Relaxed crystal structures

SrWN3 (C2/c), relaxed in r2SCAN:
{"group": "C2/c", "cell": {"a": 9.534, "b": 11.615, "c": 5.929, "beta": 99.09}, "sites": [["Sr", "4e", 0, 0.1267, 0.75], ["Sr", "4e", 0, 0.3425, 0.25], ["W", "8f", 0.2628, 0.0846, 0.2451], ["N", "8f", 0.0647, 0.1003, 0.2199], ["N", "8f", 0.3585, 0.2076, 0.3522], ["N", "8f", 0.3151, -0.0366, 0.457]]}
